Relaxed surfaces of Na3Co4Sn13 (Pm-3n)

Miller indices refer to the conventional cell with roughly a = 9.6 Å. A slab's termination, or an adsorbate's site, needn't be the most stable one. Unless it was free, the lattice is the bulk crystal's, which may come from another functional.

A (100) slab (16 Co, 12 Na and 52 Sn atoms), relaxed in r2SCAN with the first 40 atoms held:
80
Lattice="9.5621 0 0 0 9.5621 0 0 0 32.4072" pbc="T T F"
Sn 2.843 0 12.191
Sn 6.719 0 12.191
Sn 3.244 4.781 12.593
Sn 6.318 4.781 12.593
Co 2.391 2.391 13.045
Co 7.172 2.391 13.045
Na 0 4.781 13.045
Co 2.391 7.172 13.045
Co 7.172 7.172 13.045
Sn 0 1.537 13.497
Sn 0 8.025 13.497
Sn 4.781 1.938 13.898
Sn 4.781 7.624 13.898
Na 2.391 0 15.435
Na 7.172 0 15.435
Sn 1.938 3.244 15.435
Sn 7.624 3.244 15.435
Sn 4.781 4.781 15.435
Sn 1.938 6.318 15.435
Sn 7.624 6.318 15.435
Sn 4.781 1.938 16.972
Sn 4.781 7.624 16.972
Sn 0 1.537 17.374
Sn 0 8.025 17.374
Co 2.391 2.391 17.826
Co 7.172 2.391 17.826
Na 0 4.781 17.826
Co 2.391 7.172 17.826
Co 7.172 7.172 17.826
Sn 3.244 4.781 18.278
Sn 6.318 4.781 18.278
Sn 2.843 0 18.679
Sn 6.719 0 18.679
Sn 0 0 20.216
Na 4.781 2.391 20.216
Sn 1.537 2.843 20.216
Sn 8.025 2.843 20.216
Sn 1.537 6.719 20.216
Sn 8.025 6.719 20.216
Na 4.781 7.172 20.216
Na 0 4.781 7.381
Sn 4.781 2.287 7.535
Sn 4.781 7.275 7.535
Sn 0 1.743 7.984
Sn 0 7.819 7.984
Sn 3.078 4.781 8.295
Sn 6.484 4.781 8.295
Co 2.41 2.406 8.393
Co 7.152 2.406 8.393
Co 2.41 7.156 8.393
Co 7.152 7.156 8.393
Sn 2.723 0 8.905
Sn 6.839 0 8.905
Sn 0 0 10.636
Na 4.781 2.384 10.695
Sn 1.554 2.946 10.673
Sn 8.008 2.946 10.673
Sn 1.554 6.616 10.673
Sn 8.008 6.616 10.673
Na 4.781 7.178 10.695
Sn 2.759 0 21.695
Sn 6.803 0 21.695
Sn 3.257 4.781 22.448
Sn 6.305 4.781 22.448
Co 2.418 2.349 22.573
Co 7.144 2.349 22.573
Co 2.418 7.213 22.573
Co 7.144 7.213 22.573
Na 0 4.781 22.654
Sn 0 1.52 23.107
Sn 0 8.042 23.107
Sn 4.781 1.704 23.444
Sn 4.781 7.858 23.444
Na 2.344 0 25.016
Na 7.218 0 25.016
Sn 2.203 3.219 24.99
Sn 7.359 3.219 24.99
Sn 2.203 6.343 24.99
Sn 7.359 6.343 24.99
Sn 4.781 4.781 25.337

A (110) slab (16 Co, 12 Na and 52 Sn atoms), relaxed in r2SCAN:
80
Lattice="9.5621 0 0 0 13.5228 0 0 0 28.3428" pbc="T T F"
Na 2.391 10.142 7.627
Sn 8.776 6.893 7.715
Sn 5.567 13.391 7.715
Na 8.927 1.013 7.873
Na 5.417 5.748 7.873
Sn 5.782 2.78 8.723
Sn 8.561 3.981 8.723
Sn 2.791 1.543 8.958
Sn 1.99 5.218 8.958
Co 1.151 7.71 9.118
Co 3.63 12.574 9.118
Sn 3.517 7.895 9.782
Sn 6.571 7.961 9.757
Sn 7.772 12.323 9.757
Sn 1.264 12.389 9.782
Sn 9.451 9.643 9.969
Sn 4.892 10.641 9.969
Co 2.391 10.142 10.626
Sn 5.063 0.251 10.709
Co 2.391 3.381 10.726
Sn 9.28 6.51 10.709
Co 7.172 3.381 10.868
Co 7.172 10.142 10.895
Sn 4.778 3.104 11.699
Sn 0.003 3.657 11.699
Sn 1.678 1.105 11.866
Sn 7.795 1.087 11.939
Sn 3.103 5.656 11.866
Sn 6.548 5.674 11.939
Sn 1.59 8.703 12.635
Sn 3.191 11.581 12.635
Na 4.84 8.567 12.665
Na 9.503 11.717 12.665
Sn 7.994 8.741 12.858
Sn 6.35 11.543 12.858
Sn 4.773 0.877 13.8
Sn 0.008 5.884 13.8
Co 2.382 0.013 14.075
Na 2.391 3.381 14.15
Co 2.399 6.748 14.075
Na 7.172 3.381 14.193
Co 7.163 0.013 14.268
Co 7.18 6.748 14.268
Sn 9.554 0.877 14.543
Sn 4.789 5.884 14.543
Sn 3.212 8.741 15.485
Sn 1.569 11.543 15.485
Na 0.059 8.567 15.677
Sn 6.371 8.703 15.708
Sn 7.972 11.581 15.708
Na 4.722 11.717 15.677
Sn 3.014 1.087 16.404
Sn 1.767 5.674 16.404
Sn 6.459 1.105 16.476
Sn 7.884 5.656 16.476
Sn 9.559 3.104 16.644
Sn 4.784 3.657 16.644
Co 2.391 10.142 17.448
Co 2.391 3.381 17.475
Sn 0.282 0.251 17.634
Co 7.172 3.381 17.617
Sn 4.499 6.51 17.634
Co 7.172 10.142 17.717
Sn 4.67 9.643 18.374
Sn 0.111 10.641 18.374
Sn 8.298 7.895 18.561
Sn 1.79 7.961 18.586
Sn 2.991 12.323 18.586
Sn 6.045 12.389 18.561
Co 5.932 7.71 19.225
Co 8.411 12.574 19.225
Sn 7.572 1.543 19.385
Sn 6.771 5.218 19.385
Sn 1.001 2.78 19.62
Sn 3.78 3.981 19.62
Na 4.146 1.013 20.47
Na 0.635 5.748 20.47
Sn 3.995 6.893 20.627
Sn 0.786 13.391 20.627
Na 7.172 10.142 20.716

A (210) slab (24 Co, 18 Na and 78 Sn atoms), relaxed in r2SCAN with the first 50 atoms held:
120
Lattice="9.5621 0 0 0 21.3814 0 0 0 27.851" pbc="T T F"
Sn 1.938 10.003 11.583
Sn 7.624 10.003 11.583
Sn 3.244 13.233 11.686
Sn 6.318 13.233 11.686
Co 2.391 7.483 11.888
Co 7.172 7.483 11.888
Na 0 12.829 11.888
Co 2.391 18.174 11.888
Co 7.172 18.174 11.888
Sn 4.781 19.14 11.911
Sn 0 18.96 12.45
Sn 1.537 15.834 12.553
Sn 8.025 15.834 12.553
Na 2.391 0 12.958
Na 7.172 0 12.958
Na 4.781 5.345 12.958
Sn 4.781 10.691 12.958
Na 4.781 16.036 12.958
Sn 1.537 5.548 13.362
Sn 8.025 5.548 13.362
Sn 0 2.421 13.465
Sn 4.781 2.242 14.004
Co 2.391 3.207 14.027
Co 7.172 3.207 14.027
Na 0 8.553 14.027
Co 2.391 13.898 14.027
Co 7.172 13.898 14.027
Sn 3.244 8.148 14.229
Sn 6.318 8.148 14.229
Sn 1.938 11.378 14.332
Sn 7.624 11.378 14.332
Sn 2.843 18.48 14.408
Sn 6.719 18.48 14.408
Sn 4.781 13.337 14.813
Sn 0 13.875 14.992
Sn 0 17.105 15.096
Sn 0 20.335 15.199
Sn 4.781 20.874 15.379
Sn 2.843 15.731 15.783
Sn 6.719 15.731 15.783
Sn 1.938 1.451 15.859
Sn 7.624 1.451 15.859
Sn 3.244 4.681 15.963
Sn 6.318 4.681 15.963
Na 0 4.276 16.165
Co 2.391 9.622 16.165
Co 7.172 9.622 16.165
Sn 4.781 10.587 16.187
Co 2.391 20.312 16.165
Co 7.172 20.312 16.165
Sn 0 5.621 6.952
Na 0 21.299 7.52
Sn 4.781 5.788 7.552
Sn 3.207 21.271 7.636
Sn 6.355 21.271 7.636
Co 2.297 5.184 7.951
Co 7.265 5.184 7.951
Sn 1.579 2.794 8.143
Sn 7.983 2.794 8.143
Na 4.781 2.894 8.534
Na 2.367 8.429 8.567
Na 7.195 8.429 8.567
Na 4.781 13.933 8.637
Sn 4.781 18.911 8.677
Sn 1.532 14.032 9.144
Sn 8.03 14.032 9.144
Sn 0 11.128 9.196
Sn 4.781 10.897 9.596
Na 0 17.025 9.658
Co 2.359 1.023 9.83
Co 7.203 1.023 9.83
Sn 0 4.845 9.759
Co 2.371 11.764 9.825
Co 7.191 11.764 9.825
Sn 3.21 16.66 10.008
Sn 6.352 16.66 10.008
Sn 1.697 19.908 10.059
Sn 7.865 19.908 10.059
Sn 3.111 5.63 10.251
Sn 6.451 5.63 10.251
Sn 4.781 0.38 10.405
Sn 0 1.223 10.7
Sn 0 7.393 11.116
Sn 4.781 8.188 11.076
Sn 2.837 2.867 11.507
Sn 6.725 2.867 11.507
Sn 0 10.435 16.662
Sn 1.565 7.272 16.788
Sn 7.997 7.272 16.788
Na 2.409 12.848 17.228
Na 7.153 12.848 17.228
Na 4.781 7.614 17.284
Na 4.781 18.397 17.296
Sn 4.781 2.209 17.445
Sn 1.546 18.334 17.651
Sn 8.016 18.334 17.651
Sn 0 15.338 17.811
Co 2.396 15.995 18.208
Co 7.166 15.995 18.208
Co 2.375 5.327 18.31
Co 7.187 5.327 18.31
Sn 3.212 21.245 18.42
Sn 6.35 21.245 18.42
Na 0 21.368 18.39
Sn 4.781 15.612 18.477
Sn 1.836 2.821 18.575
Sn 7.726 2.821 18.575
Sn 2.456 9.973 18.674
Sn 7.106 9.973 18.674
Sn 4.781 4.829 18.881
Sn 0 5.664 19.083
Sn 2.6 7.224 20.033
Sn 6.962 7.224 20.033
Sn 2.264 14.363 20.032
Sn 7.298 14.363 20.032
Co 2.412 11.977 20.115
Co 7.15 11.977 20.115
Sn 4.781 12.132 20.082
Sn 0 11.611 20.257
Sn 0 8.625 20.521

A (211) slab (24 Co, 18 Na and 78 Sn atoms), relaxed in r2SCAN with the first 40 atoms held:
120
Lattice="13.5228 0 0 0 16.562 0 0 0 26.0924" pbc="T T F"
Sn 8.771 5.752 11.314
Sn 4.751 14.033 11.314
Sn 6.761 0 11.408
Co 0 4.14 11.408
Na 3.381 4.14 11.408
Co 6.761 4.14 11.408
Sn 6.761 8.281 11.408
Co 0 12.421 11.408
Co 6.761 12.421 11.408
Na 10.142 12.421 11.408
Sn 8.771 2.529 11.502
Sn 4.751 10.809 11.502
Sn 3.665 7.527 11.941
Sn 9.858 15.808 11.941
Sn 1.087 2.006 12.363
Na 11.832 6.901 12.384
Sn 12.436 10.287 12.363
Na 1.69 15.182 12.384
Sn 11.513 3.514 12.896
Sn 2.01 11.795 12.896
Sn 5.675 2.529 13.102
Sn 7.848 10.809 13.102
Sn 5.838 5.752 13.196
Sn 7.685 14.033 13.196
Co 3.381 1.38 13.36
Co 10.142 1.38 13.36
Co 3.381 9.661 13.36
Co 10.142 9.661 13.36
Sn 0.923 5.289 13.524
Sn 12.599 13.57 13.524
Sn 12.436 0.232 13.618
Sn 1.087 8.513 13.618
Sn 8.771 7.527 13.823
Sn 4.751 15.808 13.823
Na 8.452 4.14 14.336
Na 5.071 12.421 14.336
Sn 7.848 0.754 14.356
Sn 5.675 9.035 14.356
Sn 3.097 3.514 14.779
Sn 10.426 11.795 14.779
Sn 0.107 5.151 7.043
Sn 13.415 13.432 7.043
Sn 11.575 2.978 7.414
Sn 1.948 11.259 7.414
Na 3.415 1.598 7.501
Na 10.108 9.879 7.501
Sn 1.845 7.837 7.707
Sn 11.677 16.118 7.707
Co 13.386 1.282 7.76
Co 0.137 9.563 7.76
Sn 3.048 4.863 7.901
Sn 10.475 13.144 7.901
Co 6.738 1.137 8.029
Co 6.785 9.418 8.029
Na 8.599 4.068 8.372
Na 4.924 12.349 8.372
Sn 8.053 7.392 8.485
Sn 5.47 15.673 8.485
Sn 12.246 7.743 8.597
Sn 1.277 16.024 8.597
Sn 8.932 0.759 9.034
Sn 4.591 9.04 9.034
Sn 0.815 2.978 9.264
Sn 12.708 11.259 9.264
Co 3.358 6.861 9.49
Co 10.164 15.142 9.49
Co 10.189 6.92 9.642
Co 3.334 15.201 9.642
Sn 5.743 2.63 9.652
Sn 7.78 10.911 9.652
Sn 11.627 4.842 9.832
Sn 5.703 5.849 9.757
Sn 1.896 13.123 9.832
Sn 7.82 14.13 9.757
Sn 1.128 6.035 10.234
Sn 12.395 14.316 10.234
Na 11.913 1.308 10.473
Na 1.609 9.589 10.473
Sn 3.626 0.773 10.894
Sn 9.897 9.054 10.894
Na 3.412 6.84 15.11
Na 10.111 15.121 15.11
Sn 2.093 0.233 15.286
Sn 11.498 5.281 15.333
Co 13.488 6.941 15.333
Sn 11.43 8.514 15.286
Sn 2.025 13.562 15.333
Co 0.035 15.222 15.333
Sn 0.067 2.581 15.412
Co 6.766 6.921 15.356
Sn 13.456 10.862 15.412
Co 6.757 15.202 15.356
Sn 10.221 1.946 15.828
Sn 3.302 10.227 15.828
Na 5.118 1.45 16.416
Sn 5.661 4.885 16.416
Na 8.404 9.731 16.416
Sn 7.861 13.166 16.416
Sn 1.045 5.247 16.819
Sn 8.736 6.252 16.765
Sn 12.477 13.528 16.819
Sn 4.787 14.533 16.765
Co 10.043 4.148 17.042
Co 3.48 12.429 17.042
Sn 12.241 0.064 17.138
Co 3.342 4.386 17.116
Sn 1.282 8.345 17.138
Co 10.181 12.667 17.116
Sn 5.643 8.229 17.307
Sn 7.88 16.51 17.307
Sn 7.875 2.996 17.523
Sn 5.647 11.277 17.523
Sn 2.143 2.272 17.686
Sn 11.379 10.553 17.686
Sn 12.133 3.138 18.024
Sn 1.39 11.419 18.024
Na 11.724 6.903 18.15
Na 1.799 15.184 18.15
Sn 3.477 6.548 18.421
Sn 10.046 14.829 18.421
